Relaxed structures: F-43m ZnS(100) on Pnma SrCaSn(001)

6 cells of ZnS(100) on 2 of SrCaSn(001), with [010] along [010]; the film is strained by +4.5% and −4.3% in the plane and +0.2% along its normal. The learned potential PET-MAD placed the film on the substrate, for up to three pairs of terminations. DFT then relaxed up to 6 Å on each side of the interface, with the rest of the substrate held and the rest of the film rigid, and the same atoms of each slab alone.

The interface (20 Ca, 42 S, 20 Sn, 20 Sr and 42 Zn atoms), relaxed in r2SCAN+rVV10:
144
Lattice="5.1412 0 0 0 16.8343 0 0 0 56" pbc="T T F"
Sr 3.856 3.979 7.488
Sr 3.856 12.397 7.488
Sn 1.286 2.07 8.219
Sn 1.286 10.487 8.219
Ca 1.28 7.352 8.319
Ca 1.28 15.769 8.319
Ca 3.856 1.185 9.784
Ca 3.856 9.602 9.784
Sn 3.852 6.388 10.053
Sn 3.852 14.806 10.053
Sr 1.285 4.063 10.871
Sr 1.285 12.48 10.871
Sr 1.287 8.272 12.124
Sr 1.287 16.689 12.124
Sn 3.856 2.221 12.851
Sn 3.856 10.638 12.851
Ca 3.856 5.463 13.224
Ca 3.856 13.88 13.224
Ca 1.285 2.954 14.584
Ca 1.285 11.371 14.584
Sn 1.285 6.196 14.957
Sn 1.285 14.613 14.957
Sr 3.856 0.182 15.656
Sr 3.856 8.599 15.656
Sr 3.856 4.39 16.956
Sr 3.856 12.807 16.956
Sn 1.285 1.988 17.655
Sn 1.285 10.405 17.655
Ca 1.285 7.162 18.028
Ca 1.285 15.58 18.028
Ca 3.856 1.255 19.388
Ca 3.856 9.672 19.388
Sn 3.856 6.43 19.761
Sn 3.856 14.847 19.761
Sr 1.285 4.027 20.459
Sr 1.285 12.444 20.459
Sr 1.285 8.235 21.76
Sr 1.285 16.652 21.76
Sn 3.856 2.221 22.458
Sn 3.856 10.638 22.458
Ca 3.856 5.463 22.831
Ca 3.856 13.88 22.831
Ca 1.285 2.954 24.191
Ca 1.285 11.371 24.191
Sn 1.285 6.196 24.564
Sn 1.285 14.613 24.564
Sr 3.803 0.14 25.315
Sr 3.897 8.65 25.304
Sr 3.896 4.265 26.442
Sr 3.804 12.642 26.51
Sn 1.277 2.072 27.307
Sn 1.193 10.418 27.431
Ca 1.381 7.33 27.541
Ca 1.179 15.759 27.48
Sn 3.741 14.853 28.728
Sn 3.988 6.38 29.102
Ca 3.76 1.121 29.333
Sr 1.354 4.117 29.839
Ca 3.629 9.737 29.762
Sr 1.122 12.969 30.01
Zn 0.805 7.19 30.79
Zn 3.672 15.486 31.166
Zn 3.945 5.084 31.345
S 2.59 11.412 31.94
S 2.394 0.402 31.976
S 4.889 3.14 32.057
S 4.959 8.793 32.078
S 2.149 5.978 32.364
S 5.114 14.258 32.361
Zn 1.201 10.214 33.346
Zn 3.619 1.658 33.455
Zn 3.688 7.479 33.516
Zn 3.665 12.822 33.459
Zn 1.208 15.812 33.502
Zn 0.983 4.431 33.656
S 4.977 0.343 34.81
S 2.386 3.082 34.848
S 2.361 8.785 34.84
S 5.019 11.498 34.817
S 2.446 14.33 34.827
S 4.871 5.952 34.862
Zn 1.088 1.699 36.203
Zn 3.641 4.511 36.206
Zn 1.105 7.342 36.173
Zn 3.699 10.159 36.172
Zn 1.109 12.956 36.152
Zn 3.698 15.742 36.163
S 2.39 0.318 37.522
S 4.961 3.124 37.522
S 2.39 5.93 37.522
S 4.961 8.736 37.522
S 2.39 11.541 37.522
S 4.961 14.347 37.522
Zn 3.676 1.721 38.867
Zn 1.105 4.527 38.867
Zn 3.676 7.333 38.867
Zn 1.105 10.138 38.867
Zn 3.676 12.944 38.867
Zn 1.105 15.75 38.867
S 4.961 0.318 40.213
S 2.39 3.124 40.213
S 4.961 5.93 40.213
S 2.39 8.736 40.213
S 4.961 11.541 40.213
S 2.39 14.347 40.213
Zn 1.105 1.721 41.558
Zn 3.676 4.527 41.558
Zn 1.105 7.333 41.558
Zn 3.676 10.138 41.558
Zn 1.105 12.944 41.558
Zn 3.676 15.75 41.558
S 2.39 0.318 42.904
S 4.961 3.124 42.904
S 2.39 5.93 42.904
S 4.961 8.736 42.904
S 2.39 11.541 42.904
S 4.961 14.347 42.904
Zn 3.673 1.723 44.228
Zn 1.103 4.528 44.249
Zn 3.673 7.334 44.228
Zn 1.103 10.139 44.249
Zn 3.673 12.946 44.228
Zn 1.103 15.751 44.249
S 4.937 0.32 45.589
S 2.407 3.122 45.59
S 4.937 5.932 45.589
S 2.407 8.733 45.59
S 4.937 11.543 45.589
S 2.407 14.345 45.59
Zn 1.098 1.724 46.915
Zn 1.098 7.335 46.915
Zn 1.098 12.947 46.915
Zn 3.67 4.528 46.972
Zn 3.67 10.14 46.972
Zn 3.67 15.751 46.972
S 2.224 0.192 48.332
S 5.121 3.259 48.335
S 2.224 5.804 48.332
S 5.121 8.87 48.335
S 2.224 11.415 48.332
S 5.121 14.481 48.335
Zn 3.674 1.724 48.537
Zn 3.674 7.336 48.537
Zn 3.674 12.947 48.537

The strained slab of F-43m ZnS(100) alone (42 S and 42 Zn atoms), relaxed in r2SCAN+rVV10:
84
Lattice="5.1412 0 0 0 16.8343 0 0 0 30.24" pbc="T T F"
Zn 3.665 4.538 6.796
Zn 3.663 10.153 6.796
Zn 3.665 15.763 6.796
S 2.219 0.463 6.999
S 5.117 3.007 6.997
S 2.22 6.074 6.999
S 5.117 8.621 6.995
S 2.217 11.687 7
S 5.116 14.23 6.997
Zn 3.671 1.732 8.357
Zn 1.097 4.539 8.414
Zn 3.674 7.344 8.354
Zn 1.098 10.15 8.415
Zn 3.671 12.954 8.357
Zn 1.098 15.761 8.414
S 4.935 0.329 9.745
S 2.405 3.139 9.744
S 4.935 5.941 9.746
S 2.406 8.749 9.744
S 4.935 11.552 9.746
S 2.406 14.362 9.744
Zn 1.101 1.734 11.075
Zn 3.67 4.538 11.097
Zn 1.101 7.344 11.075
Zn 3.671 10.15 11.098
Zn 1.101 12.956 11.075
Zn 3.671 15.761 11.098
S 2.384 0.33 12.429
S 4.955 3.135 12.429
S 2.384 5.941 12.429
S 4.955 8.747 12.429
S 2.384 11.553 12.429
S 4.955 14.358 12.429
Zn 3.67 1.732 13.774
Zn 1.099 4.538 13.774
Zn 3.67 7.344 13.774
Zn 1.099 10.15 13.774
Zn 3.67 12.955 13.774
Zn 1.099 15.761 13.774
S 4.955 0.33 15.12
S 2.384 3.135 15.12
S 4.955 5.941 15.12
S 2.384 8.747 15.12
S 4.955 11.553 15.12
S 2.384 14.358 15.12
Zn 1.099 1.732 16.465
Zn 3.67 4.538 16.465
Zn 1.099 7.344 16.465
Zn 3.67 10.15 16.465
Zn 1.099 12.955 16.465
Zn 3.67 15.761 16.465
S 2.384 0.33 17.811
S 4.955 3.135 17.811
S 2.384 5.941 17.811
S 4.955 8.747 17.811
S 2.384 11.553 17.811
S 4.955 14.358 17.811
Zn 3.667 1.734 19.135
Zn 3.667 7.346 19.135
Zn 3.667 12.957 19.135
Zn 1.097 4.539 19.156
Zn 1.097 10.151 19.156
Zn 1.097 15.762 19.156
S 4.931 0.332 20.496
S 2.401 3.133 20.496
S 4.931 5.943 20.496
S 2.401 8.745 20.496
S 4.931 11.555 20.496
S 2.401 14.356 20.496
Zn 1.092 1.735 21.822
Zn 1.092 7.346 21.822
Zn 1.092 12.958 21.822
Zn 3.663 4.54 21.879
Zn 3.663 10.151 21.879
Zn 3.663 15.763 21.879
S 2.218 0.204 23.239
S 5.115 3.27 23.242
S 2.218 5.815 23.239
S 5.115 8.881 23.242
S 2.218 11.427 23.239
S 5.115 14.493 23.242
Zn 3.668 1.736 23.444
Zn 3.668 7.347 23.444
Zn 3.668 12.959 23.444

The interface (20 Ca, 42 S, 20 Sn, 20 Sr and 42 Zn atoms), relaxed in r2SCAN+rVV10:
144
Lattice="5.1412 0 0 0 16.8343 0 0 0 56" pbc="T T F"
Sr 3.856 3.979 6.74
Sr 3.856 12.397 6.74
Sn 1.286 2.07 7.47
Sn 1.286 10.487 7.47
Ca 1.28 7.352 7.571
Ca 1.28 15.769 7.571
Ca 3.856 1.185 9.036
Ca 3.856 9.602 9.036
Sn 3.852 6.388 9.305
Sn 3.852 14.806 9.305
Sr 1.285 4.063 10.123
Sr 1.285 12.48 10.123
Sr 1.287 8.272 11.376
Sr 1.287 16.689 11.376
Sn 3.856 2.221 12.103
Sn 3.856 10.638 12.103
Ca 3.856 5.463 12.476
Ca 3.856 13.88 12.476
Ca 1.285 2.954 13.836
Ca 1.285 11.371 13.836
Sn 1.285 6.196 14.209
Sn 1.285 14.613 14.209
Sr 3.856 0.182 14.908
Sr 3.856 8.599 14.908
Sr 3.856 4.39 16.208
Sr 3.856 12.807 16.208
Sn 1.285 1.988 16.907
Sn 1.285 10.405 16.907
Ca 1.285 7.162 17.279
Ca 1.285 15.58 17.279
Ca 3.856 1.255 18.64
Ca 3.856 9.672 18.64
Sn 3.856 6.43 19.012
Sn 3.856 14.847 19.012
Sr 1.285 4.027 19.711
Sr 1.285 12.444 19.711
Sr 1.285 8.235 21.011
Sr 1.285 16.652 21.011
Sn 3.856 2.221 21.71
Sn 3.856 10.638 21.71
Ca 3.856 5.463 22.083
Ca 3.856 13.88 22.083
Ca 1.285 2.954 23.443
Ca 1.285 11.371 23.443
Sn 1.285 6.196 23.816
Sn 1.285 14.613 23.816
Sr 3.867 0.158 24.416
Sr 3.816 8.567 24.646
Sr 3.881 4.438 25.639
Sr 3.865 12.72 25.796
Sn 1.397 2.191 26.475
Sn 1.264 10.299 26.62
Ca 1.345 15.784 26.78
Ca 1.074 7.097 27.667
Ca 3.944 1.29 27.919
Sn 3.914 14.924 28.192
Ca 3.823 9.885 28.624
Sn 3.622 5.351 28.762
Sr 1.341 12.805 29.246
Sr 1.276 3.221 29.893
S 4.568 7.64 29.932
S 3.885 12.003 30.413
S 3.853 1.616 30.522
Zn 3.801 16.087 30.471
Zn 2.957 5.981 31.223
Zn 0.708 8.861 31.525
Zn 2.457 10.505 31.632
Zn 4.684 13.323 32.08
Zn 4.699 2.361 32.474
S 1.553 6.963 32.811
S 3.929 15.346 32.766
S 1.458 1.332 32.937
S 1.454 12.469 32.931
S 3.856 4.347 32.969
S 4.121 9.655 33.045
Zn 0.216 5.638 34.207
Zn 0.142 16.72 34.205
Zn 2.783 8.288 34.289
Zn 2.618 13.97 34.26
Zn 2.584 2.785 34.356
Zn 0.145 11.107 34.358
S 3.991 1.339 35.588
S 3.982 12.601 35.611
S 1.406 15.385 35.613
S 1.375 4.2 35.653
S 4.05 6.92 35.654
S 1.48 9.721 35.651
Zn 0.144 2.749 36.972
Zn 2.714 5.555 36.972
Zn 0.144 8.36 36.972
Zn 2.714 11.166 36.972
Zn 0.144 13.972 36.972
Zn 2.714 16.778 36.972
S 1.429 1.346 38.317
S 4 4.152 38.317
S 1.429 6.957 38.317
S 4 9.763 38.317
S 1.429 12.569 38.317
S 4 15.375 38.317
Zn 2.714 2.749 39.663
Zn 0.144 5.555 39.663
Zn 2.714 8.36 39.663
Zn 0.144 11.166 39.663
Zn 2.714 13.972 39.663
Zn 0.144 16.778 39.663
S 4 1.346 41.008
S 1.429 4.152 41.008
S 4 6.957 41.008
S 1.429 9.763 41.008
S 4 12.569 41.008
S 1.429 15.375 41.008
Zn 0.144 2.749 42.354
Zn 2.714 5.555 42.354
Zn 0.144 8.36 42.354
Zn 2.714 11.166 42.354
Zn 0.144 13.972 42.354
Zn 2.714 16.778 42.354
S 1.428 1.345 43.682
S 3.998 4.15 43.708
S 1.428 6.957 43.682
S 3.998 9.762 43.708
S 1.428 12.568 43.682
S 3.998 15.373 43.708
Zn 2.699 2.724 45.041
Zn 0.149 5.58 45.039
Zn 2.699 8.336 45.041
Zn 0.149 11.191 45.039
Zn 2.699 13.947 45.041
Zn 0.149 16.803 45.039
S 3.999 1.348 46.43
S 1.425 4.154 46.361
S 3.999 6.96 46.43
S 1.425 9.765 46.361
S 3.999 12.571 46.43
S 1.425 15.377 46.361
Zn 4.963 3.077 47.659
Zn 3.03 5.238 47.656
Zn 4.963 8.689 47.659
Zn 3.03 10.85 47.656
Zn 4.963 14.3 47.659
Zn 3.03 16.461 47.656
S 3.985 4.149 49.267
S 3.985 9.761 49.267
S 3.985 15.372 49.267

The strained slab of F-43m ZnS(100) alone (42 S and 42 Zn atoms), relaxed in r2SCAN+rVV10:
84
Lattice="5.1412 0 0 0 16.8343 0 0 0 33.6" pbc="T T F"
S 3.994 1.365 7.18
S 3.994 6.976 7.18
S 3.994 12.588 7.18
Zn 3.037 0.289 8.8
Zn 4.961 2.431 8.802
Zn 3.037 5.9 8.8
Zn 4.961 8.042 8.801
Zn 3.037 11.512 8.8
Zn 4.961 13.653 8.801
S 3.998 4.167 10.032
S 3.998 9.778 10.032
S 3.999 15.389 10.032
S 1.428 1.36 10.109
S 1.427 6.971 10.108
S 1.428 12.583 10.108
Zn 2.703 2.792 11.425
Zn 0.151 5.542 11.427
Zn 2.703 8.403 11.425
Zn 0.151 11.153 11.427
Zn 2.703 14.014 11.425
Zn 0.151 16.765 11.427
S 3.998 1.361 12.756
S 1.427 4.166 12.777
S 3.998 6.972 12.756
S 1.427 9.778 12.777
S 3.998 12.584 12.756
S 1.427 15.389 12.777
Zn 0.142 2.763 14.108
Zn 2.713 5.569 14.108
Zn 0.142 8.375 14.108
Zn 2.713 11.181 14.108
Zn 0.142 13.986 14.108
Zn 2.713 16.792 14.108
S 1.427 1.361 15.454
S 3.998 4.166 15.454
S 1.427 6.972 15.454
S 3.998 9.778 15.454
S 1.427 12.583 15.454
S 3.998 15.389 15.454
Zn 2.713 2.763 16.799
Zn 0.142 5.569 16.799
Zn 2.713 8.375 16.799
Zn 0.142 11.181 16.799
Zn 2.713 13.986 16.799
Zn 0.142 16.792 16.799
S 3.998 1.361 18.145
S 1.427 4.166 18.145
S 3.998 6.972 18.145
S 1.427 9.778 18.145
S 3.998 12.583 18.145
S 1.427 15.389 18.145
Zn 0.142 2.763 19.49
Zn 2.713 5.569 19.49
Zn 0.142 8.375 19.49
Zn 2.713 11.181 19.49
Zn 0.142 13.986 19.49
Zn 2.713 16.792 19.49
S 1.426 1.36 20.819
S 3.996 4.165 20.845
S 1.426 6.971 20.819
S 3.996 9.776 20.845
S 1.426 12.583 20.819
S 3.996 15.387 20.845
Zn 2.697 2.739 22.178
Zn 0.147 5.595 22.176
Zn 2.697 8.35 22.178
Zn 0.147 11.206 22.176
Zn 2.697 13.961 22.178
Zn 0.147 16.817 22.176
S 1.424 4.168 23.497
S 1.424 9.78 23.497
S 1.424 15.391 23.497
S 3.997 1.363 23.566
S 3.997 6.974 23.566
S 3.997 12.585 23.566
Zn 4.962 3.092 24.796
Zn 3.028 5.253 24.793
Zn 4.962 8.703 24.796
Zn 3.028 10.864 24.793
Zn 4.962 14.315 24.796
Zn 3.028 16.476 24.793
S 3.984 4.164 26.403
S 3.984 9.775 26.403
S 3.984 15.386 26.403
